Relaxed structures from a DFT study of Mo(HI)(NH) adsorbed on Mo/N-terminated β-Mo2N(001)

They can include metastable forms and reference structures, such as a clean host or a free molecule. Learned potentials proposed many of the starting structures, and made any amorphous part.

A slab (H2IMo73N37), relaxed in rev-vdW-DF2 with the first 72 atoms held:
113
Lattice="12.0037 0 0 -3.0009 9.0027 0 0 0 27.5" pbc="T T F"
Mo 1.511 1.5 6
Mo 7.512 1.5 6
Mo -1.49 4.501 6
Mo 4.511 4.501 6
Mo 1.51 7.502 6
Mo 7.512 7.502 6
N 0.01 0 6.094
N 6.012 0 6.094
N 3.011 3.001 6.094
N 9.013 3.001 6.094
N 0.01 6.002 6.094
N 6.012 6.002 6.094
Mo 4.511 1.5 6.189
Mo 10.513 1.5 6.189
Mo 1.511 4.501 6.189
Mo 7.512 4.501 6.189
Mo -1.49 7.502 6.189
Mo 4.511 7.502 6.189
Mo 3.011 0 7.997
Mo 9.013 0 7.997
Mo 0.01 3.001 7.997
Mo 6.012 3.001 7.997
Mo 3.011 6.002 7.997
Mo 9.013 6.002 7.997
N 1.511 1.5 8.091
N 7.512 1.5 8.091
N -1.49 4.501 8.091
N 4.511 4.501 8.091
N 1.51 7.502 8.091
N 7.512 7.502 8.091
Mo 0.01 0 8.185
Mo 6.012 0 8.185
Mo 3.011 3.001 8.185
Mo 9.013 3.001 8.185
Mo 0.01 6.002 8.185
Mo 6.012 6.002 8.185
Mo 4.511 1.5 9.993
Mo 10.513 1.5 9.993
Mo 1.511 4.501 9.993
Mo 7.512 4.501 9.993
Mo -1.49 7.502 9.993
Mo 4.511 7.502 9.993
N 3.011 0 10.088
N 9.013 0 10.088
N 0.01 3.001 10.088
N 6.012 3.001 10.088
N 3.011 6.002 10.088
N 9.013 6.002 10.088
Mo 1.511 1.5 10.182
Mo 7.512 1.5 10.182
Mo -1.49 4.501 10.182
Mo 4.511 4.501 10.182
Mo 1.51 7.502 10.182
Mo 7.512 7.502 10.182
Mo 0.01 0 11.99
Mo 6.012 0 11.99
Mo 3.011 3.001 11.99
Mo 9.013 3.001 11.99
Mo 0.01 6.002 11.99
Mo 6.012 6.002 11.99
N 4.511 1.5 12.084
N 10.513 1.5 12.084
N 1.511 4.501 12.084
N 7.512 4.501 12.084
N -1.49 7.502 12.084
N 4.511 7.502 12.084
Mo 3.011 0 12.178
Mo 9.013 0 12.178
Mo 0.01 3.001 12.178
Mo 6.012 3.001 12.178
Mo 3.011 6.002 12.178
Mo 9.013 6.002 12.178
N 6.007 0.005 14.049
N 0.014 5.998 14.047
N 6.013 5.987 14.037
Mo 7.464 1.501 14.144
N 3.006 3.008 14.068
N 9.032 2.988 14.054
Mo 1.515 7.493 14.085
Mo 7.511 7.49 14.109
N -2.989 8.998 14.051
Mo 1.494 1.512 14.167
Mo 10.591 1.561 14.225
Mo -1.476 4.504 14.163
Mo 4.494 4.541 14.179
Mo 7.529 4.472 14.243
Mo 4.479 7.457 14.229
Mo 4.536 1.509 14.271
Mo 1.493 4.486 14.266
Mo -1.491 7.504 14.256
Mo 2.991 0.027 15.972
Mo 9.026 0.001 16.043
Mo 0.017 3.002 15.986
Mo 6.032 3.003 16.006
Mo 9.02 2.993 16.042
Mo -0.068 5.972 16.047
Mo 9.014 5.992 15.977
Mo 0.06 0.016 16.055
Mo 3.035 2.982 16.059
Mo 5.94 5.928 16.11
Mo 3.061 6.164 16.103
Mo 3.089 8.915 16.138
N 1.383 7.512 16.153
N 7.592 7.472 16.206
N 7.495 1.558 16.309
N 1.508 1.532 16.359
N 4.476 4.441 16.359
N 10.501 4.455 16.356
N 3.342 7.643 17.845
Mo 5.271 7.6 17.832
H 2.644 7.544 18.589
I 7.265 8.776 19.347
H 7.436 7.921 20.83

A slab (H2IMo73N37), relaxed in rev-vdW-DF2 with the first 72 atoms held:
113
Lattice="12.0037 0 0 -3.0009 9.0027 0 0 0 27.5" pbc="T T F"
Mo 1.511 1.5 6
Mo 7.512 1.5 6
Mo -1.49 4.501 6
Mo 4.511 4.501 6
Mo 1.51 7.502 6
Mo 7.512 7.502 6
N 0.01 0 6.094
N 6.012 0 6.094
N 3.011 3.001 6.094
N 9.013 3.001 6.094
N 0.01 6.002 6.094
N 6.012 6.002 6.094
Mo 4.511 1.5 6.189
Mo 10.513 1.5 6.189
Mo 1.511 4.501 6.189
Mo 7.512 4.501 6.189
Mo -1.49 7.502 6.189
Mo 4.511 7.502 6.189
Mo 3.011 0 7.997
Mo 9.013 0 7.997
Mo 0.01 3.001 7.997
Mo 6.012 3.001 7.997
Mo 3.011 6.002 7.997
Mo 9.013 6.002 7.997
N 1.511 1.5 8.091
N 7.512 1.5 8.091
N -1.49 4.501 8.091
N 4.511 4.501 8.091
N 1.51 7.502 8.091
N 7.512 7.502 8.091
Mo 0.01 0 8.185
Mo 6.012 0 8.185
Mo 3.011 3.001 8.185
Mo 9.013 3.001 8.185
Mo 0.01 6.002 8.185
Mo 6.012 6.002 8.185
Mo 4.511 1.5 9.993
Mo 10.513 1.5 9.993
Mo 1.511 4.501 9.993
Mo 7.512 4.501 9.993
Mo -1.49 7.502 9.993
Mo 4.511 7.502 9.993
N 3.011 0 10.088
N 9.013 0 10.088
N 0.01 3.001 10.088
N 6.012 3.001 10.088
N 3.011 6.002 10.088
N 9.013 6.002 10.088
Mo 1.511 1.5 10.182
Mo 7.512 1.5 10.182
Mo -1.49 4.501 10.182
Mo 4.511 4.501 10.182
Mo 1.51 7.502 10.182
Mo 7.512 7.502 10.182
Mo 0.01 0 11.99
Mo 6.012 0 11.99
Mo 3.011 3.001 11.99
Mo 9.013 3.001 11.99
Mo 0.01 6.002 11.99
Mo 6.012 6.002 11.99
N 4.511 1.5 12.084
N 10.513 1.5 12.084
N 1.511 4.501 12.084
N 7.512 4.501 12.084
N -1.49 7.502 12.084
N 4.511 7.502 12.084
Mo 3.011 0 12.178
Mo 9.013 0 12.178
Mo 0.01 3.001 12.178
Mo 6.012 3.001 12.178
Mo 3.011 6.002 12.178
Mo 9.013 6.002 12.178
N 2.997 3.018 14.048
N 6.024 5.987 14.038
N 6.001 0.01 14.063
Mo 7.49 1.504 14.133
N 9.03 2.983 14.051
Mo 4.538 4.505 14.129
N 0.01 6.005 14.052
Mo 1.508 7.523 14.14
Mo 7.507 7.474 14.146
N -2.988 8.998 14.057
Mo 1.498 1.512 14.156
Mo -1.477 4.491 14.154
Mo 7.518 4.476 14.249
Mo 4.512 7.489 14.232
Mo 4.514 1.522 14.252
Mo 10.55 1.524 14.254
Mo 1.465 4.47 14.254
Mo -1.491 7.507 14.26
Mo 3.017 0.005 15.981
Mo 0.013 3.005 15.984
Mo 3.008 2.97 16.039
Mo 6.017 2.995 15.987
Mo 9.015 3.034 16.043
Mo -0.033 6.007 16.045
Mo 9.018 6.007 15.983
Mo 0.028 0.013 16.054
Mo 8.993 0.011 16.053
Mo 3.006 6.023 16.087
Mo 5.928 6.074 16.13
Mo 3.121 8.945 16.098
N 1.501 1.511 16.345
N 7.522 1.554 16.277
N 4.527 4.436 16.259
N -1.48 4.493 16.344
N 1.462 7.535 16.267
N 7.574 7.486 16.275
Mo 4.697 7.435 17.833
N 3.204 6.306 18.118
H 2.379 6.318 18.73
I 6.522 8.709 19.441
H 6.721 7.883 20.971

A slab (H2IMo73N37), relaxed in rev-vdW-DF2 with the first 72 atoms held:
113
Lattice="12.0037 0 0 -3.0009 9.0027 0 0 0 27.5" pbc="T T F"
Mo 1.511 1.5 6
Mo 7.512 1.5 6
Mo -1.49 4.501 6
Mo 4.511 4.501 6
Mo 1.51 7.502 6
Mo 7.512 7.502 6
N 0.01 0 6.094
N 6.012 0 6.094
N 3.011 3.001 6.094
N 9.013 3.001 6.094
N 0.01 6.002 6.094
N 6.012 6.002 6.094
Mo 4.511 1.5 6.189
Mo 10.513 1.5 6.189
Mo 1.511 4.501 6.189
Mo 7.512 4.501 6.189
Mo -1.49 7.502 6.189
Mo 4.511 7.502 6.189
Mo 3.011 0 7.997
Mo 9.013 0 7.997
Mo 0.01 3.001 7.997
Mo 6.012 3.001 7.997
Mo 3.011 6.002 7.997
Mo 9.013 6.002 7.997
N 1.511 1.5 8.091
N 7.512 1.5 8.091
N -1.49 4.501 8.091
N 4.511 4.501 8.091
N 1.51 7.502 8.091
N 7.512 7.502 8.091
Mo 0.01 0 8.185
Mo 6.012 0 8.185
Mo 3.011 3.001 8.185
Mo 9.013 3.001 8.185
Mo 0.01 6.002 8.185
Mo 6.012 6.002 8.185
Mo 4.511 1.5 9.993
Mo 10.513 1.5 9.993
Mo 1.511 4.501 9.993
Mo 7.512 4.501 9.993
Mo -1.49 7.502 9.993
Mo 4.511 7.502 9.993
N 3.011 0 10.088
N 9.013 0 10.088
N 0.01 3.001 10.088
N 6.012 3.001 10.088
N 3.011 6.002 10.088
N 9.013 6.002 10.088
Mo 1.511 1.5 10.182
Mo 7.512 1.5 10.182
Mo -1.49 4.501 10.182
Mo 4.511 4.501 10.182
Mo 1.51 7.502 10.182
Mo 7.512 7.502 10.182
Mo 0.01 0 11.99
Mo 6.012 0 11.99
Mo 3.011 3.001 11.99
Mo 9.013 3.001 11.99
Mo 0.01 6.002 11.99
Mo 6.012 6.002 11.99
N 4.511 1.5 12.084
N 10.513 1.5 12.084
N 1.511 4.501 12.084
N 7.512 4.501 12.084
N -1.49 7.502 12.084
N 4.511 7.502 12.084
Mo 3.011 0 12.178
Mo 9.013 0 12.178
Mo 0.01 3.001 12.178
Mo 6.012 3.001 12.178
Mo 3.011 6.002 12.178
Mo 9.013 6.002 12.178
N 0.007 0.007 14.045
N 6.01 0.022 14.027
N 2.992 3.018 14.056
N 9.017 2.997 14.068
N 0.011 6.01 14.05
N 6.017 6.001 14.058
Mo 1.52 7.513 14.123
Mo 7.509 7.512 14.069
Mo 1.497 1.497 14.167
Mo 4.493 1.535 14.246
Mo 7.518 1.47 14.172
Mo 1.433 4.444 14.227
Mo -1.471 4.485 14.164
Mo 4.552 4.513 14.156
Mo 4.523 7.535 14.232
Mo 10.53 1.517 14.264
Mo 7.479 4.489 14.271
Mo -1.49 7.506 14.252
Mo 0.081 0.033 16.045
Mo 3.015 0.005 15.981
Mo 0.003 2.995 15.986
Mo 2.999 3.015 16.045
Mo 5.995 3.01 16.008
Mo -0.057 5.989 16.049
Mo 3 6.005 16.043
Mo 9.042 5.975 15.966
Mo 6.077 0.066 16.116
Mo 8.988 3.018 16.057
Mo 5.913 6.09 16.143
N 7.642 7.478 16.128
Mo 5.981 8.848 16.094
N 1.426 7.499 16.224
N 7.542 1.557 16.344
N 4.518 4.441 16.33
N 1.527 1.538 16.358
N 10.513 4.459 16.359
N 5.714 7.443 17.825
Mo 3.785 7.467 17.83
H 6.425 7.473 18.562
I 1.896 8.572 19.487
H 1.643 7.604 20.885

A slab (H2IMo73N37), relaxed in rev-vdW-DF2 with the first 72 atoms held:
113
Lattice="12.0037 0 0 -3.0009 9.0027 0 0 0 27.5" pbc="T T F"
Mo 1.511 1.5 6
Mo 7.512 1.5 6
Mo -1.49 4.501 6
Mo 4.511 4.501 6
Mo 1.51 7.502 6
Mo 7.512 7.502 6
N 0.01 0 6.094
N 6.012 0 6.094
N 3.011 3.001 6.094
N 9.013 3.001 6.094
N 0.01 6.002 6.094
N 6.012 6.002 6.094
Mo 4.511 1.5 6.189
Mo 10.513 1.5 6.189
Mo 1.511 4.501 6.189
Mo 7.512 4.501 6.189
Mo -1.49 7.502 6.189
Mo 4.511 7.502 6.189
Mo 3.011 0 7.997
Mo 9.013 0 7.997
Mo 0.01 3.001 7.997
Mo 6.012 3.001 7.997
Mo 3.011 6.002 7.997
Mo 9.013 6.002 7.997
N 1.511 1.5 8.091
N 7.512 1.5 8.091
N -1.49 4.501 8.091
N 4.511 4.501 8.091
N 1.51 7.502 8.091
N 7.512 7.502 8.091
Mo 0.01 0 8.185
Mo 6.012 0 8.185
Mo 3.011 3.001 8.185
Mo 9.013 3.001 8.185
Mo 0.01 6.002 8.185
Mo 6.012 6.002 8.185
Mo 4.511 1.5 9.993
Mo 10.513 1.5 9.993
Mo 1.511 4.501 9.993
Mo 7.512 4.501 9.993
Mo -1.49 7.502 9.993
Mo 4.511 7.502 9.993
N 3.011 0 10.088
N 9.013 0 10.088
N 0.01 3.001 10.088
N 6.012 3.001 10.088
N 3.011 6.002 10.088
N 9.013 6.002 10.088
Mo 1.511 1.5 10.182
Mo 7.512 1.5 10.182
Mo -1.49 4.501 10.182
Mo 4.511 4.501 10.182
Mo 1.51 7.502 10.182
Mo 7.512 7.502 10.182
Mo 0.01 0 11.99
Mo 6.012 0 11.99
Mo 3.011 3.001 11.99
Mo 9.013 3.001 11.99
Mo 0.01 6.002 11.99
Mo 6.012 6.002 11.99
N 4.511 1.5 12.084
N 10.513 1.5 12.084
N 1.511 4.501 12.084
N 7.512 4.501 12.084
N -1.49 7.502 12.084
N 4.511 7.502 12.084
Mo 3.011 0 12.178
Mo 9.013 0 12.178
Mo 0.01 3.001 12.178
Mo 6.012 3.001 12.178
Mo 3.011 6.002 12.178
Mo 9.013 6.002 12.178
N 5.995 0.009 14.028
N 2.995 3.026 14.05
N 9.023 2.983 14.054
Mo 4.53 4.512 14.147
N 0.006 6.005 14.052
N 6.024 5.998 14.065
Mo 1.51 7.533 14.123
Mo 7.53 7.473 14.123
N -2.987 9.002 14.053
Mo 1.496 1.512 14.158
Mo 4.503 1.531 14.246
Mo 7.49 1.48 14.151
Mo -1.48 4.492 14.16
Mo 4.501 7.511 14.241
Mo 10.548 1.526 14.251
Mo 1.468 4.47 14.252
Mo 7.524 4.486 14.252
Mo -1.493 7.498 14.259
Mo 2.995 0.003 15.977
Mo 0.011 3 15.989
Mo 3.026 2.972 16.04
Mo 6.017 3.004 15.995
Mo 9.021 3.02 16.048
Mo -0.012 5.987 16.045
Mo 9.012 5.991 15.991
Mo 0.04 0.008 16.052
Mo 3.025 6.007 16.094
Mo 5.973 6.087 16.089
Mo 3.068 8.956 16.131
Mo 6.025 8.953 16.064
N 1.43 7.532 16.245
N 1.506 1.523 16.343
N 7.533 1.548 16.285
N -1.481 4.491 16.347
N 4.536 4.465 16.276
N 7.581 7.493 16.266
Mo 4.381 7.757 17.841
N 3.294 6.234 18.106
H 3.32 5.466 18.789
I 6.795 0.839 19.584
H 7.818 0.826 20.933
